Relaxed surfaces of Zr4Ga3Ge (Pmm2)

Miller indices refer to the conventional cell with roughly a = 3.9 Å, b = 3.9 Å, c = 10.3 Å. A slab's termination, or an adsorbate's site, needn't be the most stable one. Unless it was free, the lattice is the bulk crystal's, which may come from another functional.

A (001) slab with H added as an adsorbate (Ga6Ge2HZr8), relaxed in RPBE with the first 8 atoms held:
17
Lattice="3.8882 3.9378 0 -3.8882 3.9378 0 0 0 23.0758" pbc="T T F"
Zr -1.944 3.938 6.493
Zr 1.944 3.938 6.493
Ga 0 1.969 6.642
Ga 0 5.907 6.642
Ge -1.944 1.969 8.566
Ge 1.944 1.969 8.566
Zr 0 0 9.179
Zr 0 3.938 9.179
Zr -1.944 1.969 11.443
Zr 1.944 1.972 11.358
Ga 0.001 0.001 12.025
Ga -0.001 3.939 12.025
Ga 1.944 3.722 13.755
Ga -1.944 4.156 13.755
Zr -0.282 1.97 14.254
Zr 0.282 5.908 14.254
H -1.944 1.968 15.451

A (001) slab with H added as an adsorbate (Ga6Ge2HZr8), relaxed in RPBE with the first 8 atoms held:
17
Lattice="3.8882 3.9378 0 -3.8882 3.9378 0 0 0 23.0758" pbc="T T F"
Zr 0 1.969 6.459
Zr 0 5.907 6.459
Ga -1.944 3.938 6.767
Ga 1.944 3.938 6.767
Ga 0 0 8.567
Ga 0 3.938 8.567
Zr -1.944 1.969 9.202
Zr 1.944 1.969 9.202
Zr -3.887 3.936 11.42
Zr 0.001 3.939 11.42
Ge -1.942 1.969 12.01
Ge 1.944 1.969 11.975
Ga 0.237 1.969 13.889
Ga -0.232 5.907 13.887
Zr -1.942 3.667 14.243
Zr 1.947 4.209 14.243
H 1.935 5.907 15.447

A (001) slab with H added as an adsorbate (Ga6Ge2HZr8), relaxed in RPBE with the first 8 atoms held:
17
Lattice="3.8882 3.9378 0 -3.8882 3.9378 0 0 0 23.0758" pbc="T T F"
Zr 0 1.969 6.459
Zr 0 5.907 6.459
Ga -1.944 3.938 6.767
Ga 1.944 3.938 6.767
Ga 0 0 8.567
Ga 0 3.938 8.567
Zr -1.944 1.969 9.202
Zr 1.944 1.969 9.202
Zr 0.021 3.939 11.409
Zr 3.87 3.939 11.413
Ge -1.943 1.983 12.012
Ge -1.943 5.895 12.013
Ga 0 1.973 13.862
Ga 0.003 5.908 13.861
Zr 1.946 3.939 14.135
Zr -1.944 3.943 14.303
H -2.038 3.983 16.201
